Relaxed surfaces of GeNi2Ga2 (P-3m1)

Miller indices refer to the conventional cell with roughly a = 4.0 Å, c = 4.9 Å. A slab's termination, or an adsorbate's site, needn't be the most stable one. Unless it was free, the lattice is the bulk crystal's, which may come from another functional.

A (0001) slab (4 Ga, 2 Ge and 4 Ni atoms), relaxed in RPBE:
10
Lattice="4.1187 0 0 -2.0594 3.5669 0 0 0 22.6466" pbc="T T F"
Ga 0 2.378 6.868
Ni 2.059 1.189 8.118
Ge 0 0 8.623
Ni 0 2.378 9.568
Ga 2.059 1.189 10.616
Ga 0 2.378 12.03
Ni 2.059 1.189 13.078
Ge 0 0 14.024
Ni 0 2.378 14.528
Ga 2.059 1.189 15.778

A (0001) slab with C added as an adsorbate (1 C, 12 Ga, 6 Ge and 12 Ni atoms), relaxed in RPBE with the first 18 atoms held:
31
Lattice="0 7.1339 0 -6.1781 3.5669 0 0 0 22.6466" pbc="T T F"
Ga -4.119 2.378 5.618
Ga 0 2.378 5.618
Ga -2.059 5.945 5.618
Ni -2.059 1.189 6.868
Ni -4.119 4.756 6.868
Ni 0 4.756 6.868
Ge 0 0 7.373
Ge -2.059 3.567 7.373
Ge -4.119 7.134 7.373
Ni -4.119 2.378 8.318
Ni 0 2.378 8.318
Ni -2.059 5.945 8.318
Ga -2.059 1.189 9.366
Ga -4.119 4.756 9.366
Ga 0 4.756 9.366
Ga -4.119 2.378 10.78
Ga 0 2.378 10.78
Ga -2.059 5.945 10.78
Ni -1.998 1.154 11.93
Ni -4.17 4.752 11.886
Ni -0.022 4.802 11.886
Ge -2.029 3.549 12.702
Ge -4.088 7.117 12.702
Ge -0.028 0.016 12.899
Ni -4.012 2.316 13.147
Ni -2.129 5.857 13.261
Ni -6.137 6.049 13.261
C -5.111 2.951 14.578
Ga -4.079 4.742 14.669
Ga -6.146 8.296 14.669
Ga -2.025 1.169 14.832

A (0001) slab with C added as an adsorbate (1 C, 12 Ga, 6 Ge and 12 Ni atoms), relaxed in RPBE with the first 18 atoms held:
31
Lattice="0 7.1339 0 -6.1781 3.5669 0 0 0 22.6466" pbc="T T F"
Ga -4.119 2.378 5.618
Ga 0 2.378 5.618
Ga -2.059 5.945 5.618
Ni -2.059 1.189 6.868
Ni -4.119 4.756 6.868
Ni 0 4.756 6.868
Ge 0 0 7.373
Ge -2.059 3.567 7.373
Ge -4.119 7.134 7.373
Ni -4.119 2.378 8.318
Ni 0 2.378 8.318
Ni -2.059 5.945 8.318
Ga -2.059 1.189 9.366
Ga -4.119 4.756 9.366
Ga 0 4.756 9.366
Ga -4.119 2.378 10.78
Ga 0 2.378 10.78
Ga -2.059 5.945 10.78
Ni -2.099 1.24 11.918
Ni -4.151 4.681 11.938
Ni -6.114 8.341 11.931
Ge -2.125 3.581 12.692
Ge -4.079 7.194 12.699
Ge -6.167 10.648 12.728
Ni -2.069 5.948 13.037
Ni -0.006 2.383 13.176
Ni -4.142 2.423 14.055
Ga -1.996 2.247 15.084
Ga -5.058 4.36 15.112
Ga -5.372 7.777 15.057
C -0.02 2.414 15.245

A (0001) slab with C added as an adsorbate (1 C, 12 Ga, 6 Ge and 12 Ni atoms), relaxed in RPBE with the first 18 atoms held:
31
Lattice="0 7.1339 0 -6.1781 3.5669 0 0 0 22.6466" pbc="T T F"
Ga -4.119 2.378 5.618
Ga 0 2.378 5.618
Ga -2.059 5.945 5.618
Ni -2.059 1.189 6.868
Ni -4.119 4.756 6.868
Ni 0 4.756 6.868
Ge 0 0 7.373
Ge -2.059 3.567 7.373
Ge -4.119 7.134 7.373
Ni -4.119 2.378 8.318
Ni 0 2.378 8.318
Ni -2.059 5.945 8.318
Ga -2.059 1.189 9.366
Ga -4.119 4.756 9.366
Ga 0 4.756 9.366
Ga -4.119 2.378 10.78
Ga 0 2.378 10.78
Ga -2.059 5.945 10.78
Ni -2.029 1.209 11.86
Ni -6.145 8.339 11.86
Ni -4.161 4.732 11.991
Ge -6.17 3.571 12.687
Ge -2.133 3.572 12.76
Ge -4.151 7.068 12.76
Ni -2.09 5.927 13.139
Ni -0.086 2.481 13.265
Ni -4.072 9.386 13.265
Ga -0.038 4.715 14.603
C -0.942 6.59 14.558
Ga -2.114 8.311 14.603
Ga -5.01 4.241 15.187

A (0001) slab (12 Ga, 6 Ge and 12 Ni atoms), relaxed in RPBE with the first 18 atoms held:
30
Lattice="0 7.1339 0 -6.1781 3.5669 0 0 0 22.6466" pbc="T T F"
Ga -4.119 2.378 5.618
Ga 0 2.378 5.618
Ga -2.059 5.945 5.618
Ni -2.059 1.189 6.868
Ni -4.119 4.756 6.868
Ni 0 4.756 6.868
Ge 0 0 7.373
Ge -2.059 3.567 7.373
Ge -4.119 7.134 7.373
Ni -4.119 2.378 8.318
Ni 0 2.378 8.318
Ni -2.059 5.945 8.318
Ga -2.059 1.189 9.366
Ga -4.119 4.756 9.366
Ga 0 4.756 9.366
Ga -4.119 2.378 10.78
Ga 0 2.378 10.78
Ga -2.059 5.945 10.78
Ni 0 4.756 11.792
Ni -2.059 1.189 11.874
Ni -4.119 4.756 11.878
Ge -2.116 3.537 12.861
Ge -6.175 3.631 12.861
Ge -4.065 7.1 12.859
Ni -0.002 2.445 13.211
Ni -2 5.913 13.21
Ni -4.176 9.476 13.211
Ga 0 4.756 14.421
Ga -4.119 4.757 14.829
Ga -2.061 8.323 14.812
